Relaxed surfaces of Zr2GaC (P63/mmc)

Miller indices refer to the conventional cell with roughly a = 3.3 Å, c = 14.3 Å. A slab's termination, or an adsorbate's site, needn't be the most stable one. Unless it was free, the lattice is the bulk crystal's, which may come from another functional.

A (10-13) slab (20 C, 20 Ga and 40 Zr atoms), relaxed in r2SCAN:
80
Lattice="6.6642 0 0 1.666 16.5884 0 0 0 27.3077" pbc="T T F"
C 6.596 5.858 7.762
Zr 6.632 3.92 8.557
Zr 3.327 3.956 8.568
C 1.701 13.626 8.726
C 5.028 13.626 8.707
Zr 6.682 15.146 8.651
Zr 3.363 15.154 8.655
Zr 1.568 6.613 8.916
Zr 5.018 6.665 8.914
Ga 2.804 9.242 8.861
Zr 3.352 12.083 8.946
Ga 3.356 0.941 9.038
Ga 6.749 9.215 9.04
Zr 6.7 12.078 8.952
Ga 6.665 0.831 9.199
C 1.656 4.52 9.914
C 4.976 4.554 9.919
Zr 1.671 2.445 10.946
Zr 4.983 2.454 10.946
Ga 3.267 7.954 11.14
Zr 1.681 13.698 11.087
Zr 5.013 13.673 11.071
Ga 6.581 7.879 11.22
C 3.338 12.103 11.192
C 6.679 12.112 11.209
Zr 1.668 10.505 11.337
Zr 5.003 10.476 11.281
Ga 3.415 16.155 11.334
Ga 6.609 16.159 11.326
Zr 3.323 5.106 11.427
Zr 6.656 5.053 11.452
C 3.325 3.043 12.441
C 6.664 3.015 12.446
Zr 3.334 0.935 13.41
Zr 6.668 0.916 13.397
Ga 5.024 6.544 13.428
Ga 1.65 6.596 13.352
Zr 3.343 12.122 13.46
Zr 6.662 12.134 13.474
C 1.666 10.565 13.654
C 4.998 10.565 13.654
Zr 3.334 8.995 13.834
Zr 6.653 9.007 13.848
Zr 1.662 3.625 13.911
Zr 4.996 3.606 13.898
Ga 4.972 14.585 13.88
Ga 1.683 14.533 13.956
C 1.666 1.525 14.862
C 5.005 1.498 14.867
Zr 6.673 16.023 15.881
Zr 3.34 16.076 15.855
Ga 3.387 4.971 15.982
Ga 6.582 4.974 15.974
Zr 1.664 10.624 15.971
Zr 4.993 10.653 16.027
C 3.318 9.018 16.098
C 6.659 9.027 16.115
Ga 3.415 13.25 16.088
Zr 1.651 7.431 16.221
Zr 4.983 7.456 16.237
Ga 6.73 13.175 16.168
Zr 3.347 2.087 16.362
Zr 6.659 2.096 16.361
C 0.01 0.02 17.394
C 5.02 16.575 17.388
Ga 1.665 3.71 18.109
Ga 4.974 3.599 18.27
Ga 3.247 11.914 18.268
Zr 6.644 9.047 18.362
Zr 3.297 9.051 18.356
Ga 7.192 11.888 18.446
Zr 1.764 14.516 18.392
Zr 4.978 14.464 18.394
C 1.631 7.503 18.582
C 4.968 7.503 18.6
Zr 5.003 0.585 18.74
Zr 3.315 5.983 18.657
Zr 6.633 5.976 18.653
Zr 1.698 0.621 18.75
C 3.4 15.271 19.546

A (11-28) slab (18 C, 18 Ga and 36 Zr atoms), relaxed in r2SCAN:
72
Lattice="5.7713 0 0 0 19.439 0 0 0 25.3935" pbc="T T F"
Zr 2.1 5.89 7.648
Zr 3.672 15.61 7.648
C 3.177 4.112 7.993
C 2.595 13.832 7.993
Zr 3.974 2.099 8.239
Zr 1.797 11.819 8.239
Ga 0.264 7.974 8.498
Ga 5.507 17.694 8.498
Zr 4.966 5.04 8.879
Zr 0.805 14.759 8.879
C 5.75 2.876 9.126
C 0.021 12.596 9.126
Ga 3.593 7.587 9.239
Ga 2.178 17.307 9.239
Zr 0.951 0.776 9.451
Zr 4.821 10.495 9.451
Zr 1.935 3.738 9.868
Zr 3.836 13.458 9.868
C 2.93 1.702 10.17
C 2.842 11.421 10.17
Ga 1.318 6.492 10.421
Ga 4.453 16.212 10.421
Zr 1.896 9.382 10.63
Zr 3.876 19.101 10.63
Zr 4.837 2.651 11.213
Zr 0.934 12.371 11.213
C 0.021 0.599 11.494
Ga 3.769 5.442 11.482
C 5.75 10.319 11.494
Ga 2.002 15.161 11.482
Zr 4.843 8.202 11.796
Zr 0.929 17.921 11.796
Zr 1.962 1.472 12.306
Zr 3.809 11.192 12.306
Ga 1.117 4.298 12.697
C 2.886 9.158 12.697
Ga 4.654 14.018 12.697
C 2.886 18.878 12.697
Zr 1.962 7.124 13.088
Zr 3.809 16.844 13.088
Zr 4.843 0.395 13.597
Zr 0.929 10.114 13.597
Ga 3.769 3.155 13.911
C 0.021 7.997 13.9
Ga 2.002 12.874 13.911
C 5.75 17.717 13.9
Zr 4.837 5.945 14.181
Zr 0.934 15.665 14.181
Zr 3.876 8.935 14.764
Zr 1.896 18.654 14.764
Ga 1.318 2.104 14.973
Ga 4.453 11.824 14.973
C 2.93 6.895 15.223
C 2.842 16.615 15.223
Zr 1.935 4.859 15.526
Zr 3.836 14.578 15.526
Zr 0.951 7.821 15.943
Zr 4.821 17.541 15.943
Ga 3.593 1.01 16.155
Ga 2.178 10.729 16.155
C 5.75 5.72 16.267
C 0.021 15.44 16.267
Zr 4.966 3.557 16.514
Zr 0.805 13.277 16.514
Ga 0.264 0.622 16.895
Ga 5.507 10.342 16.895
Zr 3.974 6.497 17.154
Zr 1.797 16.217 17.154
C 3.177 4.484 17.401
C 2.595 14.204 17.401
Zr 2.1 2.707 17.746
Zr 3.672 12.426 17.746

A (10-17) slab (28 C, 28 Ga and 56 Zr atoms), relaxed in r2SCAN with the first 42 atoms held:
112
Lattice="6.6642 0 0 1.666 24.6629 0 0 0 26.7256" pbc="T T F"
Zr 1.666 6.605 11.223
Zr 4.998 6.605 11.223
Ga 1.666 2.15 11.569
Ga 4.998 2.15 11.569
C 3.332 8.119 11.707
C 6.664 8.119 11.707
Ga 1.666 14.087 11.845
Ga 4.998 14.087 11.845
Zr 1.666 9.632 12.191
Zr 4.998 9.632 12.191
C 1.666 19.268 12.535
C 4.998 19.268 12.535
Zr 1.666 21.57 12.467
Zr 4.998 21.57 12.467
Zr 1.666 16.967 12.603
Zr 4.998 16.967 12.603
Zr 3.332 4.242 12.879
Zr 6.664 4.242 12.879
Ga 1.666 24.449 13.225
Ga 4.998 24.449 13.225
C 1.666 5.755 13.363
C 4.998 5.755 13.363
Ga 3.332 11.724 13.501
Ga 6.664 11.724 13.501
Zr 3.332 7.269 13.847
Zr 6.664 7.269 13.847
Zr 3.332 19.206 14.123
Zr 6.664 19.206 14.123
C 3.332 16.905 14.191
C 6.664 16.905 14.191
Zr 3.332 14.604 14.259
Zr 6.664 14.604 14.259
Zr 1.666 1.878 14.535
Zr 4.998 1.878 14.535
Ga 3.332 22.086 14.88
Ga 6.664 22.086 14.88
C 3.332 3.392 15.018
C 6.664 3.392 15.018
Ga 1.666 9.361 15.156
Ga 4.998 9.361 15.156
Zr 1.666 4.905 15.502
Zr 4.998 4.905 15.502
Zr 3.311 24.21 7.802
C 1.732 1.788 7.919
Zr 1.645 11.347 7.999
Zr 4.968 11.361 7.986
Zr 2.125 3.983 8.075
Ga 1.427 6.77 8.322
C 3.312 12.878 8.405
C 6.643 12.865 8.39
Ga 3.9 6.308 8.635
Zr 1.649 14.311 8.91
Zr 4.981 14.319 8.908
Ga 1.358 17.552 9.235
Ga 5.287 17.558 9.231
Zr 6.7 1.729 9.293
Zr 4.915 21.744 9.306
Zr 1.737 21.788 9.309
C 4.91 23.959 9.28
C 1.735 24.079 9.284
Zr 3.326 1.514 9.382
Ga 4.472 4.029 9.644
Zr 3.293 8.968 9.567
Zr 6.634 8.978 9.562
Ga 6.889 4.631 9.904
C 4.971 10.5 10.046
C 1.63 10.495 10.055
Ga 3.324 16.235 10.231
Zr 3.312 11.991 10.584
Zr 6.641 11.993 10.586
Ga 6.655 15.76 10.674
C 6.661 21.652 10.783
Zr 6.665 23.921 10.757
Zr 3.329 19.287 10.942
C 3.329 21.624 10.876
Zr 3.324 23.922 10.941
Zr 6.662 19.363 10.963
Zr 1.674 12.252 15.784
C 1.669 14.549 15.85
Zr 5 16.811 15.762
Zr 1.669 16.886 15.783
C 5.001 14.521 15.942
Zr 4.997 12.252 15.969
Ga 5.007 20.414 16.052
Zr 1.687 24.182 16.141
Zr 5.022 24.181 16.139
Ga 1.674 19.938 16.494
C 1.702 1.016 16.67
C 5.025 1.011 16.68
Ga 3.107 6.879 16.822
Ga 5.524 7.482 17.082
Zr 3.362 2.532 17.164
Zr 6.703 2.542 17.158
Zr 6.67 9.996 17.343
Zr 3.296 9.781 17.432
C 3.263 12.095 17.441
C 6.753 12.214 17.446
Zr 3.261 14.386 17.417
Zr 6.748 14.43 17.419
Ga 3.64 18.622 17.49
Ga 6.375 18.615 17.495
Zr 3.35 21.862 17.816
Zr 6.681 21.854 17.818
Ga 6.097 5.203 18.091
C 1.686 23.295 18.321
C 5.019 23.309 18.335
Ga 1.905 4.741 18.404
Zr 5.028 0.149 18.74
Zr 1.687 0.164 18.727
Zr 1.207 7.528 18.65
C 1.6 9.723 18.807
Zr 1.687 11.964 18.923

A (30-32) slab (22 C, 22 Ga and 44 Zr atoms), relaxed in r2SCAN with the first 42 atoms held:
88
Lattice="3.3321 0 0 0 42.8414 0 0 0 28.0375" pbc="T T F"
Zr 1.666 5.11 11.619
Zr 0 12.25 11.619
C 1.666 20.643 11.789
C 0 42.064 11.789
Zr 0 29.036 11.959
Zr 1.666 36.177 11.959
Ga 1.666 9.868 12.266
Ga 0 17.008 12.266
Zr 0 33.541 12.572
Zr 1.666 40.681 12.572
C 0 6.233 12.742
C 1.666 27.654 12.742
Zr 1.666 14.626 12.913
Zr 0 21.767 12.913
Ga 1.666 2.598 13.219
Ga 0 38.299 13.219
Zr 1.666 19.131 13.525
Zr 0 26.271 13.525
C 0 13.244 13.695
C 1.666 34.665 13.695
Zr 0 0.216 13.866
Zr 1.666 7.357 13.866
Ga 1.666 23.889 14.172
Ga 0 31.03 14.172
Zr 0 4.721 14.478
Zr 1.666 11.861 14.478
C 0 20.254 14.648
C 1.666 41.675 14.648
Zr 1.666 28.648 14.819
Zr 0 35.788 14.819
Ga 0 9.479 15.125
Ga 1.666 16.62 15.125
Zr 1.666 33.152 15.431
Zr 0 40.293 15.431
C 1.666 5.844 15.602
C 0 27.265 15.602
Zr 0 14.238 15.772
Zr 1.666 21.378 15.772
Ga 0 2.21 16.078
Ga 1.666 37.911 16.078
Zr 0 18.742 16.384
Zr 1.666 25.882 16.384
Zr 0 0.973 8.304
Ga 1.666 3.221 8.637
Zr 0 5.484 8.914
C 1.666 42.397 8.889
Zr 1.666 29.376 9.245
Ga 0 31.627 9.539
Zr 0 41.077 9.726
C 1.666 6.688 9.845
C 0 27.97 9.838
Zr 1.666 33.894 9.849
Ga 1.666 17.319 10.022
Zr 0 14.993 10.153
Ga 1.666 38.713 10.599
Ga 0 2.949 10.699
Zr 1.666 26.648 10.685
C 1.666 13.612 10.788
Zr 0 19.53 10.759
C 0 35.025 10.814
Zr 1.666 0.619 11.008
Zr 0 7.746 11.016
Ga 0 24.304 11.549
Ga 1.666 31.378 11.609
C 0 34.254 16.531
C 1.666 12.855 16.597
Zr 0 7.006 16.691
Zr 1.666 42.656 16.704
Ga 0 23.538 16.777
Ga 1.666 30.67 16.976
Zr 1.666 4.373 17.329
Zr 0 11.489 17.251
C 1.666 19.81 17.556
Zr 1.666 35.423 17.627
C 0 41.287 17.551
Zr 0 28.275 17.654
Ga 1.666 9.188 17.775
Zr 1.666 39.929 18.207
Zr 0 32.802 18.276
C 0 5.48 18.533
Zr 0 21.013 18.488
C 1.666 26.945 18.511
Ga 0 37.614 18.665
Ga 1.666 23.269 18.856
Zr 0 25.543 19.103
Zr 1.666 6.669 19.317
C 1.666 33.911 19.475
Zr 0 35.109 20.248

A (10-12) slab (8 C, 8 Ga and 16 Zr atoms), relaxed in r2SCAN:
32
Lattice="3.3321 0 0 0 15.282 0 0 0 25.7524" pbc="T T F"
Zr 0 4.188 7.657
Zr 1.666 14.537 8.517
Ga 0 1.552 8.732
C 1.666 5.168 8.669
C 0 13.068 8.857
Zr 1.666 11.556 9.335
Ga 0 9.032 9.555
Zr 0 6.128 10.016
Zr 1.666 3.436 10.243
Ga 1.666 0.721 11.051
Zr 0 13.567 11.171
C 0 4.361 11.541
C 1.666 12.032 11.539
Ga 1.666 8.019 11.716
Zr 0 10.498 11.989
Zr 1.666 5.217 12.829
Zr 0 2.436 12.924
Zr 1.666 12.437 13.764
Ga 0 14.917 14.036
C 1.666 3.293 14.212
C 0 10.904 14.214
Zr 1.666 9.368 14.581
Ga 0 6.933 14.702
Zr 0 4.218 15.509
Zr 1.666 1.526 15.737
Ga 1.666 13.903 16.198
Zr 0 11.38 16.418
C 1.666 9.868 16.895
Ga 1.666 6.101 17.02
C 0 2.485 17.083
Zr 0 8.398 17.236
Zr 1.666 3.466 18.095

A (10-16) slab (12 C, 12 Ga and 24 Zr atoms), relaxed in r2SCAN with the first 16 atoms held:
48
Lattice="3.3321 0 0 0 22.3608 0 0 0 24.8714" pbc="T T F"
Zr 1.666 2.941 11.152
Ga 1.666 10.448 11.218
Zr 1.666 17.956 11.284
C 0 4.486 11.523
C 1.666 15.666 11.523
Zr 1.666 13.376 11.761
Ga 1.666 20.884 11.827
Zr 1.666 6.031 11.893
Zr 0 0.706 12.978
Ga 0 8.214 13.044
Zr 0 15.722 13.111
C 1.666 2.251 13.349
C 0 13.432 13.349
Zr 0 11.142 13.587
Zr 0 3.796 13.719
Ga 0 18.65 13.653
Zr 1.666 7.41 7.572
Zr 1.666 22.211 7.618
C 0 8.954 7.854
C 1.666 20.148 8.062
Zr 1.666 10.441 8.243
Zr 1.666 17.986 8.168
Ga 1.666 2.67 8.296
Ga 1.666 13.649 8.344
Zr 0 5.151 9.312
Zr 0 20.249 9.507
C 1.666 6.715 9.689
C 0 17.922 9.657
Ga 0 12.186 9.758
Ga 0 0.805 9.926
Zr 0 15.592 9.931
Zr 0 8.259 10.108
Zr 1.666 20.839 14.763
Ga 1.666 5.932 14.945
Zr 1.666 13.506 14.94
Ga 1.666 16.912 15.113
C 0 0.022 15.182
C 1.666 11.176 15.215
Zr 1.666 8.849 15.364
Zr 1.666 1.586 15.56
Ga 0 15.449 16.527
Ga 0 4.067 16.576
Zr 0 18.657 16.628
Zr 0 11.112 16.704
C 0 8.95 16.809
C 1.666 20.144 17.017
Zr 0 6.887 17.254
Zr 0 21.688 17.3

A (10-18) slab (14 C, 14 Ga and 28 Zr atoms), relaxed in r2SCAN with the first 20 atoms held:
56
Lattice="3.3321 0 0 0 27.077 0 0 0 25.1992" pbc="T T F"
Zr 0 13.712 11.019
C 0 2.474 11.092
C 0 16.013 11.092
Zr 0 18.314 11.164
Ga 1.666 8.423 11.594
Zr 1.666 3.955 11.667
Zr 0 25.61 12.024
Ga 0 21.142 12.097
Zr 1.666 11.252 12.527
C 1.666 0.014 12.6
C 1.666 13.553 12.6
Zr 1.666 15.854 12.672
Ga 0 5.963 13.102
Zr 0 1.495 13.175
Zr 1.666 23.15 13.532
Ga 1.666 18.682 13.605
Zr 0 8.791 14.035
C 0 11.092 14.108
C 0 24.631 14.108
Zr 0 13.393 14.18
Ga 1.666 2.364 7.175
Zr 1.666 5.86 7.588
C 0 7.374 8.029
Zr 0 18.769 8.083
Zr 0 23.022 8.099
C 0 20.932 8.292
Zr 1.666 8.808 8.615
Zr 0 3.515 9.028
Ga 1.666 11.958 9.198
Ga 0 25.723 9.169
Zr 1.666 16.226 9.513
C 1.666 18.516 9.578
C 1.666 5.014 9.668
Zr 1.666 20.827 9.739
Zr 0 6.455 10.212
Ga 0 10.305 10.388
Zr 1.666 0.965 10.479
Ga 1.666 23.672 10.512
Ga 1.666 3.433 14.687
Zr 1.666 26.14 14.72
Ga 0 16.8 14.811
Zr 0 20.65 14.987
Zr 1.666 6.278 15.46
C 1.666 22.091 15.531
C 1.666 8.589 15.622
Zr 1.666 10.879 15.686
Ga 0 1.382 16.03
Ga 1.666 15.147 16.002
Zr 0 23.591 16.172
Zr 1.666 18.297 16.584
C 0 6.173 16.907
Zr 0 4.083 17.1
Zr 0 8.336 17.117
C 0 19.731 17.17
Zr 1.666 21.245 17.611
Ga 1.666 24.741 18.024

A (10-15) slab (24 C, 24 Ga and 48 Zr atoms), relaxed in r2SCAN with the first 38 atoms held:
96
Lattice="6.6642 0 0 1.666 20.2091 0 0 0 27.1232" pbc="T T F"
Ga 3.332 6.057 11.373
Ga 6.664 6.057 11.373
C 3.332 0.834 11.541
C 6.664 0.834 11.541
Ga 1.666 15.819 11.709
Ga 4.998 15.819 11.709
Zr 1.666 18.784 11.985
Zr 4.998 18.784 11.985
Zr 1.666 8.336 12.322
Zr 4.998 8.336 12.322
C 3.332 9.908 12.551
C 6.664 9.908 12.551
Zr 1.666 11.48 12.781
Zr 4.998 11.48 12.781
Zr 1.666 1.032 13.117
Zr 4.998 1.032 13.117
Ga 1.666 3.997 13.393
Ga 4.998 3.997 13.393
C 3.332 18.982 13.562
C 6.664 18.982 13.562
Ga 3.332 13.758 13.73
Ga 6.664 13.758 13.73
Zr 3.332 16.723 14.006
Zr 6.664 16.723 14.006
Zr 3.332 6.276 14.343
Zr 6.664 6.276 14.343
C 1.666 7.848 14.572
C 4.998 7.848 14.572
Zr 3.332 9.42 14.801
Zr 6.664 9.42 14.801
Zr 1.666 19.181 15.138
Zr 4.998 19.181 15.138
Ga 3.332 1.937 15.414
Ga 6.664 1.937 15.414
C 1.666 16.922 15.582
C 4.998 16.922 15.582
Ga 1.666 11.698 15.75
Ga 4.998 11.698 15.75
Ga 3.335 0.134 7.609
C 6.714 4.654 7.706
Zr 6.698 2.605 8.004
Zr 3.347 2.741 8.031
Zr 1.635 12.489 8.373
Zr 4.985 12.455 8.361
C 3.314 14.035 8.524
C 6.645 14.039 8.523
Ga 1.676 18.799 8.557
Zr 4.981 15.504 8.755
Zr 1.649 15.574 8.798
Zr 5.094 5.137 9
Zr 1.666 5.175 8.99
C 1.678 2.907 9.51
C 5.021 2.899 9.497
Ga 1.663 8.055 9.492
Ga 4.264 7.852 9.573
Ga 6.541 17.6 9.923
Zr 1.686 0.599 9.958
Zr 4.994 0.597 9.955
Ga 3.431 17.573 9.957
Zr 3.296 10.43 10.312
Zr 6.643 10.401 10.295
C 1.629 11.994 10.544
C 4.984 11.989 10.538
Zr 3.315 13.555 10.818
Zr 6.644 13.554 10.82
Zr 3.343 3.106 11.092
Zr 6.677 3.059 11.096
Zr 1.654 14.697 16.027
Zr 4.987 14.65 16.031
Zr 1.686 4.202 16.304
Zr 5.015 4.2 16.305
C 3.346 5.767 16.585
C 6.702 5.761 16.579
Zr 5.034 7.325 16.811
Zr 1.687 7.354 16.828
Ga 1.789 0.156 17.2
Ga 4.899 0.183 17.167
Zr 3.336 17.158 17.168
Zr 6.644 17.157 17.165
Ga 6.667 9.701 17.631
Ga 4.067 9.903 17.55
C 6.652 14.849 17.613
C 3.309 14.856 17.626
Zr 3.236 12.619 18.124
Zr 6.664 12.58 18.133
Zr 6.681 2.181 18.326
Zr 3.349 2.251 18.368
C 1.685 3.717 18.6
C 5.017 3.72 18.599
Ga 1.656 19.166 18.566
Zr 6.695 5.267 18.75
Zr 3.345 5.301 18.762
Zr 4.983 15.015 19.092
Zr 1.632 15.151 19.119
C 1.616 13.101 19.418
Ga 4.995 17.622 19.514

A (31-40) slab (26 C, 26 Ga and 52 Zr atoms), relaxed in r2SCAN with the first 46 atoms held:
104
Lattice="12.014 0 0 0 14.1503 0 0 0 26.7383" pbc="T T F"
Zr 2.772 1.265 11.235
Zr 2.772 5.811 11.235
Ga 2.772 10.613 11.235
Ga 9.704 3.538 11.502
Zr 9.704 8.34 11.502
Zr 9.704 12.886 11.502
C 4.621 0 11.768
C 4.621 7.075 11.768
Zr 11.552 1.265 12.035
Zr 11.552 5.811 12.035
Ga 11.552 10.613 12.035
Ga 6.469 3.538 12.302
Zr 6.469 8.34 12.302
Zr 6.469 12.886 12.302
C 1.386 0 12.569
C 1.386 7.075 12.569
Zr 8.317 1.265 12.836
Zr 8.317 5.811 12.836
Ga 8.317 10.613 12.836
Ga 3.235 3.538 13.102
Zr 3.235 8.34 13.102
Zr 3.235 12.886 13.102
C 10.166 0 13.369
C 10.166 7.075 13.369
Zr 5.083 1.265 13.636
Zr 5.083 5.811 13.636
Ga 5.083 10.613 13.636
Ga 0 3.538 13.903
Zr 0 8.34 13.903
Zr 0 12.886 13.903
C 6.931 0 14.17
C 6.931 7.075 14.17
Zr 1.848 1.265 14.436
Zr 1.848 5.811 14.436
Ga 1.848 10.613 14.436
Ga 8.779 3.538 14.703
Zr 8.779 8.34 14.703
Zr 8.779 12.886 14.703
C 3.697 0 14.97
C 3.697 7.075 14.97
Zr 10.628 1.265 15.237
Zr 10.628 5.811 15.237
Ga 10.628 10.613 15.237
Ga 5.545 3.538 15.503
Zr 5.545 8.34 15.503
Zr 5.545 12.886 15.503
Zr 3.725 1.176 8.175
Zr 3.725 5.899 8.175
Ga 2.176 3.538 8.432
C 5.408 7.141 8.708
C 5.408 14.084 8.708
Zr 0.508 1.276 8.94
Ga 10.789 3.538 8.859
Zr 0.508 5.799 8.94
Zr 7.18 8.313 9.115
Zr 7.18 12.913 9.115
C 2.299 7.11 9.31
C 2.299 14.115 9.31
Zr 9.313 1.246 9.682
Zr 9.313 5.829 9.682
Ga 7.631 3.538 9.842
Ga 4.302 3.538 9.868
Zr 4.098 8.378 9.971
Zr 4.098 12.847 9.971
C 11.132 0.02 10.167
C 11.132 7.056 10.167
Ga 8.407 10.613 10.243
Ga 5.828 10.613 10.339
Zr 5.99 1.263 10.434
Zr 5.99 5.812 10.434
Zr 0.926 8.329 10.723
Zr 0.926 12.897 10.723
Ga 0.911 3.538 10.815
C 7.864 7.105 10.863
C 7.864 14.121 10.863
C 0.453 0.03 15.875
C 0.453 7.045 15.875
Ga 7.406 10.613 15.924
Zr 7.391 1.254 16.016
Zr 7.391 5.822 16.016
Zr 2.327 8.338 16.305
Zr 2.327 12.887 16.305
Ga 2.49 3.538 16.399
Ga 11.925 3.538 16.496
C 9.2 7.095 16.572
C 9.2 14.131 16.572
Zr 4.219 1.303 16.767
Zr 4.219 5.772 16.767
Ga 0.687 10.613 16.897
Ga 4.015 10.613 16.87
Zr 11.019 8.321 17.056
Zr 11.019 12.904 17.056
C 6.019 0.035 17.428
C 6.019 7.04 17.428
Zr 1.137 1.238 17.623
Zr 1.137 5.838 17.623
Zr 7.809 8.351 17.798
Zr 7.809 12.874 17.798
Ga 9.542 10.613 17.879
C 2.91 0.066 18.031
C 2.91 7.009 18.031
Ga 6.142 10.613 18.306
Zr 4.592 8.251 18.564
Zr 4.592 12.974 18.564
